Relaxed surfaces of HoGaO3 (P63cm)

Miller indices refer to the conventional cell with roughly a = 6.0 Å, c = 11.6 Å. A slab's termination, or an adsorbate's site, needn't be the most stable one. Unless it was free, the lattice is the bulk crystal's, which may come from another functional.

A (11-20) slab with O added as an adsorbate (Ga18Ho18O55), relaxed in r2SCAN with the first 51 atoms held:
91
Lattice="10.4208 0 0 0 11.5968 0 0 0 23.6948" pbc="T T F"
O 0 1.515 6.415
O 3.363 4.93 6.547
O 7.058 4.93 6.547
O 3.579 1.381 6.599
O 6.842 1.381 6.599
O 0 5.055 6.678
Ga 3.47 3.162 6.922
Ga 6.95 3.162 6.922
Ga 0 3.273 6.905
Ho 5.21 0.084 7.59
Ho 1.707 0.607 7.592
Ho 8.713 0.607 7.592
Ho 5.21 5.691 7.632
Ho 1.763 6.236 7.597
Ho 8.658 6.236 7.597
O 1.737 8.617 7.727
O 8.684 8.617 7.727
O 1.732 2.998 7.81
O 8.689 2.998 7.81
O 5.21 3.387 7.825
O 5.21 9.381 7.768
O 0 10.892 8.309
O 3.674 7.034 8.462
O 6.747 7.034 8.462
Ga 0 8.943 8.469
Ga 3.467 8.992 8.486
Ga 6.954 8.992 8.486
O 3.267 10.935 8.592
O 7.154 10.935 8.592
O 0 6.965 8.737
O 5.21 1.273 9.444
O 1.886 5.07 9.531
O 8.534 5.07 9.531
O 1.582 1.295 9.689
O 8.839 1.295 9.689
Ga 1.74 3.191 9.756
Ga 5.21 3.173 9.773
Ga 8.681 3.191 9.756
O 5.21 5.054 9.797
O 3.471 8.757 10.521
O 6.95 8.757 10.521
O 0 9.248 10.508
Ho 3.467 0.481 10.602
Ho 6.953 0.481 10.602
Ho 0 5.787 10.618
Ho 3.467 6.279 10.593
Ho 6.953 6.279 10.593
Ho 0 11.585 10.577
O 3.471 2.959 10.674
O 6.95 2.959 10.674
O 0 3.45 10.687
Ga 1.739 8.985 11.435
Ga 5.213 8.977 11.426
O 5.238 10.865 11.42
O 1.572 7.094 11.499
Ga 8.684 8.953 11.461
O 8.834 7.041 11.582
O 5.183 7.095 11.744
O 1.894 10.861 11.665
O 8.535 10.858 11.651
O 0.019 1.156 12.46
O 6.98 5.165 12.498
O 3.24 5.138 12.581
O 3.719 1.213 12.714
Ga 0.169 3.096 12.75
Ga 3.47 3.187 12.704
O 6.881 1.321 12.805
Ga 6.784 3.239 12.755
O 0.046 5.006 12.864
O 1.735 8.783 13.388
O 8.687 8.858 13.39
O 5.222 9.183 13.378
O 1.832 2.764 13.52
O 5.114 3.586 13.514
Ho 1.803 0.394 13.61
Ho 5.162 5.914 13.607
Ho 1.695 6.404 13.591
Ho 5.252 11.5 13.58
Ho 8.713 0.295 13.653
Ho 8.667 6.122 13.654
O 9.195 2.625 14.011
O 8.169 3.668 14.044
Ga 6.97 8.914 14.268
Ga 3.478 8.962 14.268
Ga 10.401 9 14.274
O 0.061 10.787 14.536
O 6.851 7.133 14.577
O 3.554 7.185 14.61
O 3.407 10.732 14.642
O 10.365 7.232 14.724
O 7.059 10.69 14.671

A (11-20) slab with O added as an adsorbate (Ga18Ho18O55), relaxed in r2SCAN with the first 51 atoms held:
91
Lattice="10.4208 0 0 0 11.5968 0 0 0 23.6948" pbc="T T F"
O 0 1.515 6.415
O 3.363 4.93 6.547
O 7.058 4.93 6.547
O 3.579 1.381 6.599
O 6.842 1.381 6.599
O 0 5.055 6.678
Ga 3.47 3.162 6.922
Ga 6.95 3.162 6.922
Ga 0 3.273 6.905
Ho 5.21 0.084 7.59
Ho 1.707 0.607 7.592
Ho 8.713 0.607 7.592
Ho 5.21 5.691 7.632
Ho 1.763 6.236 7.597
Ho 8.658 6.236 7.597
O 1.737 8.617 7.727
O 8.684 8.617 7.727
O 1.732 2.998 7.81
O 8.689 2.998 7.81
O 5.21 3.387 7.825
O 5.21 9.381 7.768
O 0 10.892 8.309
O 3.674 7.034 8.462
O 6.747 7.034 8.462
Ga 0 8.943 8.469
Ga 3.467 8.992 8.486
Ga 6.954 8.992 8.486
O 3.267 10.935 8.592
O 7.154 10.935 8.592
O 0 6.965 8.737
O 5.21 1.273 9.444
O 1.886 5.07 9.531
O 8.534 5.07 9.531
O 1.582 1.295 9.689
O 8.839 1.295 9.689
Ga 1.74 3.191 9.756
Ga 5.21 3.173 9.773
Ga 8.681 3.191 9.756
O 5.21 5.054 9.797
O 3.471 8.757 10.521
O 6.95 8.757 10.521
O 0 9.248 10.508
Ho 3.467 0.481 10.602
Ho 6.953 0.481 10.602
Ho 0 5.787 10.618
Ho 3.467 6.279 10.593
Ho 6.953 6.279 10.593
Ho 0 11.585 10.577
O 3.471 2.959 10.674
O 6.95 2.959 10.674
O 0 3.45 10.687
Ga 5.211 8.97 11.426
O 5.211 10.853 11.396
O 1.591 7.096 11.515
O 8.83 7.096 11.513
Ga 1.714 8.983 11.472
Ga 8.708 8.984 11.473
O 5.21 7.069 11.749
O 1.883 10.855 11.695
O 8.538 10.855 11.696
O 0 1.203 12.421
O 3.279 5.131 12.59
O 7.142 5.13 12.589
O 3.69 1.246 12.728
O 6.731 1.246 12.728
Ga 0 3.159 12.706
Ga 3.482 3.193 12.701
Ga 6.939 3.193 12.701
O 0.001 5.095 12.846
O 5.211 3.591 13.437
O 5.21 9.182 13.379
O 1.743 2.847 13.456
O 8.678 2.848 13.456
O 1.597 8.746 13.463
O 8.827 8.746 13.463
Ho 1.759 0.504 13.597
Ho 8.662 0.504 13.597
Ho 5.21 5.891 13.601
Ho 1.733 6.354 13.599
Ho 8.689 6.355 13.597
Ho 5.21 11.475 13.556
Ga 3.429 8.958 14.275
Ga 6.992 8.958 14.275
Ga 0.001 9.276 14.433
O 3.578 7.183 14.567
O 6.845 7.183 14.566
O 3.33 10.725 14.608
O 7.092 10.724 14.608
O 0 11.063 14.562
O -0.001 6.775 14.958
O 0.009 8.014 15.766

A (11-20) slab with O added as an adsorbate (Ga18Ho18O55), relaxed in r2SCAN with the first 51 atoms held:
91
Lattice="10.4208 0 0 0 11.5968 0 0 0 23.6948" pbc="T T F"
O 0 1.515 6.415
O 3.363 4.93 6.547
O 7.058 4.93 6.547
O 3.579 1.381 6.599
O 6.842 1.381 6.599
O 0 5.055 6.678
Ga 3.47 3.162 6.922
Ga 6.95 3.162 6.922
Ga 0 3.273 6.905
Ho 5.21 0.084 7.59
Ho 1.707 0.607 7.592
Ho 8.713 0.607 7.592
Ho 5.21 5.691 7.632
Ho 1.763 6.236 7.597
Ho 8.658 6.236 7.597
O 1.737 8.617 7.727
O 8.684 8.617 7.727
O 1.732 2.998 7.81
O 8.689 2.998 7.81
O 5.21 3.387 7.825
O 5.21 9.381 7.768
O 0 10.892 8.309
O 3.674 7.034 8.462
O 6.747 7.034 8.462
Ga 0 8.943 8.469
Ga 3.467 8.992 8.486
Ga 6.954 8.992 8.486
O 3.267 10.935 8.592
O 7.154 10.935 8.592
O 0 6.965 8.737
O 5.21 1.273 9.444
O 1.886 5.07 9.531
O 8.534 5.07 9.531
O 1.582 1.295 9.689
O 8.839 1.295 9.689
Ga 1.74 3.191 9.756
Ga 5.21 3.173 9.773
Ga 8.681 3.191 9.756
O 5.21 5.054 9.797
O 3.471 8.757 10.521
O 6.95 8.757 10.521
O 0 9.248 10.508
Ho 3.467 0.481 10.602
Ho 6.953 0.481 10.602
Ho 0 5.787 10.618
Ho 3.467 6.279 10.593
Ho 6.953 6.279 10.593
Ho 0 11.585 10.577
O 3.471 2.959 10.674
O 6.95 2.959 10.674
O 0 3.45 10.687
Ga 1.737 8.991 11.436
Ga 5.214 8.973 11.421
Ga 8.68 8.978 11.449
O 5.217 10.862 11.41
O 1.583 7.093 11.493
O 8.836 7.08 11.532
O 8.531 10.841 11.631
O 5.208 7.072 11.75
O 1.869 10.881 11.68
O 10.339 1.216 12.487
O 3.271 5.131 12.588
O 7.122 5.114 12.563
O 3.683 1.231 12.729
Ga 0.071 3.139 12.706
Ga 3.468 3.188 12.7
Ga 6.869 3.181 12.695
O 6.831 1.261 12.763
O 0.046 5.082 12.847
O 5.181 3.573 13.448
O 1.747 8.767 13.376
O 8.689 8.801 13.408
O 5.211 9.179 13.362
O 1.766 2.812 13.466
Ho 1.75 0.45 13.613
O 8.681 3.216 13.568
Ho 5.203 5.879 13.603
Ho 8.716 6.322 13.611
Ho 1.724 6.397 13.591
Ho 5.224 11.499 13.575
Ho 8.67 0.245 13.725
Ga 6.933 8.906 14.282
Ga 0.02 9.008 14.29
Ga 3.476 8.961 14.264
O 0.073 10.779 14.538
O 8.788 2.211 14.644
O 6.848 7.127 14.585
O 3.592 7.178 14.593
O 3.368 10.734 14.62
O 7.006 10.657 14.708
O 0 7.254 14.764

A (11-20) slab with O added as an adsorbate (Ga18Ho18O55), relaxed in r2SCAN with the first 51 atoms held:
91
Lattice="10.4208 0 0 0 11.5968 0 0 0 23.6948" pbc="T T F"
O 0 1.515 6.415
O 3.363 4.93 6.547
O 7.058 4.93 6.547
O 3.579 1.381 6.599
O 6.842 1.381 6.599
O 0 5.055 6.678
Ga 3.47 3.162 6.922
Ga 6.95 3.162 6.922
Ga 0 3.273 6.905
Ho 5.21 0.084 7.59
Ho 1.707 0.607 7.592
Ho 8.713 0.607 7.592
Ho 5.21 5.691 7.632
Ho 1.763 6.236 7.597
Ho 8.658 6.236 7.597
O 1.737 8.617 7.727
O 8.684 8.617 7.727
O 1.732 2.998 7.81
O 8.689 2.998 7.81
O 5.21 3.387 7.825
O 5.21 9.381 7.768
O 0 10.892 8.309
O 3.674 7.034 8.462
O 6.747 7.034 8.462
Ga 0 8.943 8.469
Ga 3.467 8.992 8.486
Ga 6.954 8.992 8.486
O 3.267 10.935 8.592
O 7.154 10.935 8.592
O 0 6.965 8.737
O 5.21 1.273 9.444
O 1.886 5.07 9.531
O 8.534 5.07 9.531
O 1.582 1.295 9.689
O 8.839 1.295 9.689
Ga 1.74 3.191 9.756
Ga 5.21 3.173 9.773
Ga 8.681 3.191 9.756
O 5.21 5.054 9.797
O 3.471 8.757 10.521
O 6.95 8.757 10.521
O 0 9.248 10.508
Ho 3.467 0.481 10.602
Ho 6.953 0.481 10.602
Ho 0 5.787 10.618
Ho 3.467 6.279 10.593
Ho 6.953 6.279 10.593
Ho 0 11.585 10.577
O 3.471 2.959 10.674
O 6.95 2.959 10.674
O 0 3.45 10.687
Ga 1.733 8.994 11.445
Ga 5.211 8.973 11.421
Ga 8.689 8.995 11.445
O 5.211 10.855 11.403
O 1.586 7.093 11.515
O 8.835 7.093 11.514
O 5.21 7.076 11.749
O 1.889 10.861 11.68
O 8.532 10.861 11.682
O 0 1.197 12.425
O 3.286 5.142 12.587
O 7.136 5.142 12.587
O 3.682 1.253 12.743
O 6.739 1.253 12.743
Ga 0.001 3.148 12.704
Ga 3.483 3.2 12.698
Ga 6.939 3.201 12.698
O 0.001 5.094 12.855
O 1.747 2.877 13.447
O 8.675 2.878 13.448
O 5.211 3.598 13.434
O 1.685 8.744 13.416
O 8.74 8.744 13.415
O 5.211 9.179 13.376
Ho 1.757 0.531 13.637
Ho 8.664 0.535 13.638
Ho 5.211 5.895 13.603
Ho 1.723 6.341 13.596
Ho 8.7 6.342 13.596
Ho 5.211 11.483 13.562
Ga 0.003 8.876 14.304
Ga 3.462 8.955 14.275
Ga 6.964 8.957 14.275
O 10.414 10.738 14.278
O 3.575 7.176 14.592
O 6.849 7.178 14.591
O 3.339 10.722 14.624
O 7.084 10.722 14.625
O 0.001 7.165 14.855
O 0.006 0.303 15.188

A (11-20) slab with O added as an adsorbate (Ga18Ho18O55), relaxed in HSE06+D4 with the first 51 atoms held:
91
Lattice="10.4208 0 0 0 11.5968 0 0 0 23.6948" pbc="T T F"
O 0 1.515 6.415
O 3.363 4.93 6.547
O 7.058 4.93 6.547
O 3.579 1.381 6.599
O 6.842 1.381 6.599
O 0 5.055 6.678
Ga 3.47 3.162 6.922
Ga 6.95 3.162 6.922
Ga 0 3.273 6.905
Ho 5.21 0.084 7.59
Ho 1.707 0.607 7.592
Ho 8.713 0.607 7.592
Ho 5.21 5.691 7.632
Ho 1.763 6.236 7.597
Ho 8.658 6.236 7.597
O 1.737 8.617 7.727
O 8.684 8.617 7.727
O 1.732 2.998 7.81
O 8.689 2.998 7.81
O 5.21 3.387 7.825
O 5.21 9.381 7.768
O 0 10.892 8.309
O 3.674 7.034 8.462
O 6.747 7.034 8.462
Ga 0 8.943 8.469
Ga 3.467 8.992 8.486
Ga 6.954 8.992 8.486
O 3.267 10.935 8.592
O 7.154 10.935 8.592
O 0 6.965 8.737
O 5.21 1.273 9.444
O 1.886 5.07 9.531
O 8.534 5.07 9.531
O 1.582 1.295 9.689
O 8.839 1.295 9.689
Ga 1.74 3.191 9.756
Ga 5.21 3.173 9.773
Ga 8.681 3.191 9.756
O 5.21 5.054 9.797
O 3.471 8.757 10.521
O 6.95 8.757 10.521
O 0 9.248 10.508
Ho 3.467 0.481 10.602
Ho 6.953 0.481 10.602
Ho 0 5.787 10.618
Ho 3.467 6.279 10.593
Ho 6.953 6.279 10.593
Ho 0 11.585 10.577
O 3.471 2.959 10.674
O 6.95 2.959 10.674
O 0 3.45 10.687
Ga 1.739 8.984 11.415
Ga 5.213 8.978 11.405
Ga 8.684 8.953 11.439
O 5.238 10.867 11.403
O 1.574 7.092 11.482
O 8.832 7.039 11.566
O 1.893 10.861 11.646
O 8.536 10.86 11.632
O 5.184 7.096 11.725
O 0.02 1.153 12.445
O 6.979 5.165 12.482
O 3.24 5.142 12.566
O 3.719 1.21 12.698
Ga 0.171 3.096 12.729
Ga 3.47 3.189 12.683
Ga 6.78 3.238 12.729
O 6.878 1.318 12.785
O 0.045 5.006 12.846
O 5.221 9.185 13.347
O 1.735 8.783 13.356
O 8.687 8.865 13.356
O 1.834 2.761 13.486
O 5.113 3.591 13.48
Ho 8.711 0.296 13.623
Ho 1.803 0.394 13.581
Ho 5.163 5.915 13.577
Ho 8.666 6.118 13.626
Ho 1.693 6.406 13.566
Ho 5.25 11.497 13.553
O 9.184 2.63 13.973
O 8.174 3.649 14.009
Ga 6.971 8.915 14.222
Ga 3.477 8.961 14.224
Ga 10.4 9.001 14.228
O 6.856 7.138 14.534
O 0.06 10.785 14.492
O 3.552 7.188 14.567
O 3.406 10.727 14.602
O 7.058 10.688 14.629
O 10.363 7.238 14.68

A (11-20) slab with O added as an adsorbate (Ga18Ho18O55), relaxed in HSE06+D4 with the first 51 atoms held:
91
Lattice="10.4208 0 0 0 11.5968 0 0 0 23.6948" pbc="T T F"
O 0 1.515 6.415
O 3.363 4.93 6.547
O 7.058 4.93 6.547
O 3.579 1.381 6.599
O 6.842 1.381 6.599
O 0 5.055 6.678
Ga 3.47 3.162 6.922
Ga 6.95 3.162 6.922
Ga 0 3.273 6.905
Ho 5.21 0.084 7.59
Ho 1.707 0.607 7.592
Ho 8.713 0.607 7.592
Ho 5.21 5.691 7.632
Ho 1.763 6.236 7.597
Ho 8.658 6.236 7.597
O 1.737 8.617 7.727
O 8.684 8.617 7.727
O 1.732 2.998 7.81
O 8.689 2.998 7.81
O 5.21 3.387 7.825
O 5.21 9.381 7.768
O 0 10.892 8.309
O 3.674 7.034 8.462
O 6.747 7.034 8.462
Ga 0 8.943 8.469
Ga 3.467 8.992 8.486
Ga 6.954 8.992 8.486
O 3.267 10.935 8.592
O 7.154 10.935 8.592
O 0 6.965 8.737
O 5.21 1.273 9.444
O 1.886 5.07 9.531
O 8.534 5.07 9.531
O 1.582 1.295 9.689
O 8.839 1.295 9.689
Ga 1.74 3.191 9.756
Ga 5.21 3.173 9.773
Ga 8.681 3.191 9.756
O 5.21 5.054 9.797
O 3.471 8.757 10.521
O 6.95 8.757 10.521
O 0 9.248 10.508
Ho 3.467 0.481 10.602
Ho 6.953 0.481 10.602
Ho 0 5.787 10.618
Ho 3.467 6.279 10.593
Ho 6.953 6.279 10.593
Ho 0 11.585 10.577
O 3.471 2.959 10.674
O 6.95 2.959 10.674
O 0 3.45 10.687
Ga 1.736 8.99 11.414
Ga 5.214 8.975 11.399
Ga 8.68 8.979 11.427
O 5.217 10.864 11.394
O 1.585 7.091 11.475
O 8.834 7.078 11.513
O 8.533 10.843 11.615
O 5.208 7.072 11.73
O 1.868 10.88 11.66
O 10.343 1.213 12.473
O 7.119 5.119 12.549
O 3.269 5.134 12.573
O 3.681 1.229 12.713
O 6.824 1.26 12.744
Ga 0.073 3.139 12.683
Ga 3.468 3.189 12.678
Ga 6.867 3.183 12.672
O 0.044 5.084 12.831
O 1.744 8.767 13.343
O 5.209 9.181 13.33
O 1.767 2.809 13.433
O 5.18 3.578 13.415
O 8.687 8.799 13.373
O 8.68 3.195 13.524
Ho 5.222 11.497 13.548
Ho 1.75 0.449 13.584
Ho 5.201 5.88 13.575
Ho 8.715 6.326 13.583
Ho 1.722 6.399 13.565
Ho 8.666 0.255 13.697
Ga 6.933 8.908 14.234
Ga 0.017 9.01 14.242
Ga 3.474 8.961 14.218
O 6.848 7.133 14.543
O 0.066 10.778 14.491
O 8.776 2.228 14.603
O 3.587 7.183 14.552
O 3.368 10.729 14.581
O 10.419 7.262 14.722
O 7.006 10.655 14.662
